Relaxed crystal structures

NaTl2GaSb2 (Ibam), relaxed in r2SCAN+rVV10:
{"group": "Ibam", "cell": {"a": 6.886, "b": 14.708, "c": 6.837}, "sites": [["Na", "4a", 0, 0, 0.25], ["Tl", "8j", 0.2206, 0.1723, 0], ["Ga", "4b", 0.5, 0, 0.25], ["Sb", "8j", 0.1994, 0.3882, 0]]}

Na8Ni3Ga4 (P4/nmm), relaxed in r2SCAN+rVV10:
{"group": "P4/nmm", "origin": 1, "cell": {"a": 3.887, "c": 51.188}, "sites": [["Ni", "2c", 0, 0.5, -0.0002], ["Ni", "2c", 0, 0.5, 0.0603], ["Ni", "2c", 0, 0.5, 0.9403], ["Ga", "4f", 0, 0, 0.0305], ["Ga", "4f", 0, 0, 0.092], ["Na", "2c", 0, 0.5, 0.1388], ["Na", "2c", 0, 0.5, 0.2357], ["Na", "2c", 0, 0.5, 0.3317], ["Na", "2c", 0, 0.5, 0.428], ["Na", "2c", 0, 0.5, 0.5239], ["Na", "2c", 0, 0.5, 0.6201], ["Na", "2c", 0, 0.5, 0.7165], ["Na", "2c", 0, 0.5, 0.8119]]}

ZrGa2 (Cmmm), relaxed in r2SCAN+rVV10:
{"group": "Cmmm", "cell": {"a": 12.868, "b": 3.973, "c": 4.113}, "sites": [["Zr", "4g", 0.3506, 0, 0], ["Ga", "4h", 0.1785, 0, 0.5], ["Ga", "2c", 0.5, 0, 0.5], ["Ga", "2a", 0, 0, 0]]}

YGaGe (I41md), relaxed in r2SCAN+rVV10:
{"group": "I4_1md", "cell": {"a": 4.129, "c": 14.321}, "sites": [["Y", "4a", 0, 0, 0], ["Ga", "4a", 0, 0, 0.4167], ["Ge", "4a", 0, 0, 0.5822]]}

Na11Ni4Ga2Al (P-4m2), relaxed in r2SCAN+rVV10:
{"group": "P-4m2", "cell": {"a": 3.676, "c": 72.952}, "sites": [["Ni", "2g", 0, 0.5, 0], ["Ni", "2g", 0, 0.5, 0.0453], ["Ni", "2g", 0, 0.5, 0.9547], ["Al", "2e", 0, 0, 0.0222], ["Ni", "2f", 0.5, 0.5, 0.0226], ["Ga", "2e", 0, 0, 0.0679], ["Ga", "2f", 0.5, 0.5, 0.069], ["Na", "2g", 0, 0.5, 0.1033], ["Na", "2g", 0, 0.5, 0.1801], ["Na", "2g", 0, 0.5, 0.2555], ["Na", "2g", 0, 0.5, 0.3309], ["Na", "2g", 0, 0.5, 0.406], ["Na", "2g", 0, 0.5, 0.4812], ["Na", "2g", 0, 0.5, 0.5564], ["Na", "2g", 0, 0.5, 0.6315], ["Na", "2g", 0, 0.5, 0.7068], ["Na", "2g", 0, 0.5, 0.7822], ["Na", "2g", 0, 0.5, 0.8575]]}

Na8Ni3Ga4 (P-3m1), relaxed in r2SCAN+rVV10:
{"group": "P-3m1", "cell": {"a": 3.976, "c": 60.56}, "sites": [["Ga", "2d", "1/3", "2/3", 0.0118], ["Ni", "2d", "1/3", "2/3", 0.972], ["Ga", "2c", 0, 0, 0.039], ["Ni", "2d", "1/3", "2/3", 0.0529], ["Ga", "2d", "1/3", "2/3", 0.93], ["Ni", "2c", 0, 0, 0.0791], ["Ga", "2d", "1/3", "2/3", 0.0959], ["Na", "2c", 0, 0, 0.1289], ["Na", "2d", "1/3", "2/3", 0.8202], ["Na", "2d", "1/3", "2/3", 0.2287], ["Na", "2c", 0, 0, 0.2781], ["Na", "2d", "1/3", "2/3", 0.6725], ["Na", "2d", "1/3", "2/3", 0.3768], ["Na", "2c", 0, 0, 0.4261], ["Na", "2d", "1/3", "2/3", 0.5248]]}

Na3NiGaSi (P-3m1), relaxed in r2SCAN+rVV10:
{"group": "P-3m1", "cell": {"a": 3.86, "c": 73.091}, "sites": [["Si", "2d", "1/3", "2/3", 0.0106], ["Ni", "2d", "1/3", "2/3", 0.9794], ["Ga", "2c", 0, 0, 0.0325], ["Si", "2d", "1/3", "2/3", 0.9463], ["Ni", "2c", 0, 0, 0.0648], ["Ga", "2d", "1/3", "2/3", 0.0756], ["Si", "2c", 0, 0, 0.0977], ["Ni", "2d", "1/3", "2/3", 0.1078], ["Ga", "2d", "1/3", "2/3", 0.8815], ["Na", "2d", "1/3", "2/3", 0.1485], ["Na", "2c", 0, 0, 0.1915], ["Na", "2d", "1/3", "2/3", 0.7672], ["Na", "2d", "1/3", "2/3", 0.274], ["Na", "2c", 0, 0, 0.3149], ["Na", "2d", "1/3", "2/3", 0.6439], ["Na", "2d", "1/3", "2/3", 0.3972], ["Na", "2c", 0, 0, 0.4383], ["Na", "2d", "1/3", "2/3", 0.5206]]}

K2Na6Ni3Ga4 (P-3m1), relaxed in r2SCAN+rVV10:
{"group": "P-3m1", "cell": {"a": 4.016, "c": 64.495}, "sites": [["Ga", "2d", "1/3", "2/3", 0.011], ["Ni", "2d", "1/3", "2/3", 0.9738], ["Ga", "2c", 0, 0, 0.0363], ["Ni", "2d", "1/3", "2/3", 0.0494], ["Ga", "2d", "1/3", "2/3", 0.9346], ["Ni", "2c", 0, 0, 0.0736], ["Ga", "2d", "1/3", "2/3", 0.0893], ["K", "2c", 0, 0, 0.1274], ["K", "2d", "1/3", "2/3", 0.8075], ["Na", "2d", "1/3", "2/3", 0.2471], ["Na", "2c", 0, 0, 0.2928], ["Na", "2d", "1/3", "2/3", 0.6611], ["Na", "2d", "1/3", "2/3", 0.385], ["Na", "2c", 0, 0, 0.431], ["Na", "2d", "1/3", "2/3", 0.523]]}

K4Na4Ni3Ga4 (P-3m1), relaxed in r2SCAN+rVV10:
{"group": "P-3m1", "cell": {"a": 4.058, "c": 68.694}, "sites": [["Ga", "2d", "1/3", "2/3", 0.0103], ["Ni", "2d", "1/3", "2/3", 0.9754], ["Ga", "2c", 0, 0, 0.0337], ["Ni", "2d", "1/3", "2/3", 0.0461], ["Ga", "2d", "1/3", "2/3", 0.9388], ["Ni", "2c", 0, 0, 0.0686], ["Ga", "2d", "1/3", "2/3", 0.0832], ["K", "2c", 0, 0, 0.1187], ["K", "2d", "1/3", "2/3", 0.8201], ["K", "2d", "1/3", "2/3", 0.2395], ["K", "2c", 0, 0, 0.2988], ["Na", "2d", "1/3", "2/3", 0.6502], ["Na", "2d", "1/3", "2/3", 0.3925], ["Na", "2c", 0, 0, 0.4355], ["Na", "2d", "1/3", "2/3", 0.5215]]}

TiGa2 (I41/amd), relaxed in r2SCAN+rVV10:
{"group": "I4_1/amd", "origin": 1, "cell": {"a": 3.892, "c": 24.143}, "sites": [["Ti", "8e", 0, 0, 0.0761], ["Ga", "8e", 0, 0, 0.2504], ["Ga", "8e", 0, 0, 0.4116]]}

K2Na6Ni3Ga4 (P-3m1), relaxed in r2SCAN:
{"group": "P-3m1", "cell": {"a": 4.032, "c": 64.815}, "sites": [["Ga", "2d", "1/3", "2/3", 0.011], ["Ni", "2d", "1/3", "2/3", 0.9739], ["Ga", "2c", 0, 0, 0.0363], ["Ni", "2d", "1/3", "2/3", 0.0492], ["Ga", "2d", "1/3", "2/3", 0.9347], ["Ni", "2c", 0, 0, 0.0735], ["Ga", "2d", "1/3", "2/3", 0.0891], ["K", "2c", 0, 0, 0.1272], ["K", "2d", "1/3", "2/3", 0.8071], ["Na", "2d", "1/3", "2/3", 0.2475], ["Na", "2c", 0, 0, 0.2931], ["Na", "2d", "1/3", "2/3", 0.6608], ["Na", "2d", "1/3", "2/3", 0.3852], ["Na", "2c", 0, 0, 0.4311], ["Na", "2d", "1/3", "2/3", 0.523]]}

K2Na6Ni3Ga4 (P-3m1), relaxed in r2SCAN+rVV10:
{"group": "P-3m1", "cell": {"a": 4.023, "c": 129.286}, "sites": [["Ga", "2d", "1/3", "2/3", 0.0055], ["Ni", "2d", "1/3", "2/3", 0.987], ["Ga", "2c", 0, 0, 0.0178], ["Ni", "2d", "1/3", "2/3", 0.0249], ["Ga", "2d", "1/3", "2/3", 0.9679], ["Ni", "2c", 0, 0, 0.0369], ["Ga", "2d", "1/3", "2/3", 0.0444], ["Ga", "2c", 0, 0, 0.0554], ["Ni", "2d", "1/3", "2/3", 0.0629], ["Ga", "2d", "1/3", "2/3", 0.932], ["Ni", "2c", 0, 0, 0.0745], ["Ga", "2d", "1/3", "2/3", 0.0825], ["Ni", "2d", "1/3", "2/3", 0.9135], ["Ga", "2c", 0, 0, 0.0944], ["K", "2d", "1/3", "2/3", 0.8867], ["K", "2d", "1/3", "2/3", 0.1459], ["K", "2c", 0, 0, 0.1776], ["K", "2d", "1/3", "2/3", 0.7908], ["Na", "2d", "1/3", "2/3", 0.2364], ["Na", "2c", 0, 0, 0.2592], ["Na", "2d", "1/3", "2/3", 0.7179], ["Na", "2d", "1/3", "2/3", 0.3051], ["Na", "2c", 0, 0, 0.3281], ["Na", "2d", "1/3", "2/3", 0.649], ["Na", "2d", "1/3", "2/3", 0.3739], ["Na", "2c", 0, 0, 0.3969], ["Na", "2d", "1/3", "2/3", 0.5802], ["Na", "2d", "1/3", "2/3", 0.4427], ["Na", "2c", 0, 0, 0.4656], ["Na", "2d", "1/3", "2/3", 0.5115]]}

K2Na6Ni3Ga4 (C2/m), relaxed in r2SCAN+rVV10:
{"group": "C2/m", "cell": {"a": 6.918, "b": 12.022, "c": 32.208, "beta": 89.14}, "sites": [["Ni", "2a", 0, 0, 0], ["Ni", "4g", 0, 0.3327, 0], ["Ga", "4i", 0.3318, 0, 0.0297], ["Ga", "8j", 0.3313, 0.3335, 0.0304], ["Ni", "4i", 0.6643, 0, 0.0468], ["Ni", "8j", 0.6637, 0.333, 0.0465], ["Ga", "4i", 0.0009, 0, 0.0791], ["Ga", "8j", -0.0073, 0.3356, 0.0793], ["Na", "4i", 0.6752, 0, 0.1403], ["Na", "8j", 0.6492, 0.3264, 0.1406], ["K", "4i", 0.3402, 0, 0.2375], ["Na", "8j", 0.3247, 0.3274, 0.2423], ["K", "4i", 0.0116, 0, 0.3439], ["Na", "8j", 0.0063, 0.3244, 0.3444], ["K", "4i", 0.673, 0, 0.4481], ["Na", "8j", 0.672, 0.3227, 0.4475]]}
